Relaxed structures: Fm-3m Ag(100) on I4/mmm SnF4(001)

2 cells of Ag(100) on 1 of SnF4(001), with [010] along [100]; the film is strained by −0.4% and −0.4% in the plane and +0.6% along its normal. The learned potential PET-MAD placed the film on the substrate, for up to three pairs of terminations. DFT then relaxed up to 6 Å on each side of the interface, with the rest of the substrate held and the rest of the film rigid, and the same atoms of each slab alone.

The interface (Ag12F20Sn5), relaxed in r2SCAN+rVV10:
37
Lattice="4.0647 0 0 0 4.0647 0 0 0 44.8" pbc="T T F"
F 4.053 0 6.676
F 4.063 2.03 8.538
F 2.028 4.061 8.538
Sn 4.061 4.061 8.553
F 4.061 0.003 10.443
F 2.03 2.034 10.576
F 2.032 0 12.467
F 0 2.032 12.467
Sn 2.032 2.032 12.467
F 0 0 14.37
F 2.032 2.032 14.368
Sn 0 0 16.271
F 2.032 0 16.271
F 0 2.032 16.271
F 0 0 18.171
F 2.032 2.032 18.174
F 2.032 0 20.074
F 0 2.032 20.074
Sn 2.032 2.032 20.074
F 0.001 0.001 21.913
F 2.033 2.033 21.982
Sn 0.003 0.003 23.819
F 2.035 0.002 24.005
F 0.001 2.035 24.003
F 0.003 0.003 25.797
Ag 3.08 1.083 27.857
Ag 1.084 3.08 27.856
Ag 1.067 1.065 29.881
Ag 3.097 3.095 29.882
Ag 3.1 1.062 31.917
Ag 1.064 3.099 31.917
Ag 1.066 1.064 33.973
Ag 3.099 3.097 33.973
Ag 3.096 1.063 36.032
Ag 1.064 3.095 36.032
Ag 1.063 1.064 38.053
Ag 3.096 3.097 38.053

The strained slab of Fm-3m Ag(100) alone (Ag12), relaxed in r2SCAN+rVV10:
12
Lattice="4.0647 0 0 0 4.0647 0 0 0 24" pbc="T T F"
Ag 3.099 1.075 6.895
Ag 1.066 3.108 6.895
Ag 1.067 1.074 8.916
Ag 3.099 3.107 8.916
Ag 3.101 1.074 10.975
Ag 1.068 3.107 10.975
Ag 1.07 1.074 13.025
Ag 3.102 3.107 13.025
Ag 3.099 1.073 15.085
Ag 1.067 3.105 15.085
Ag 1.067 1.074 17.105
Ag 3.099 3.107 17.105
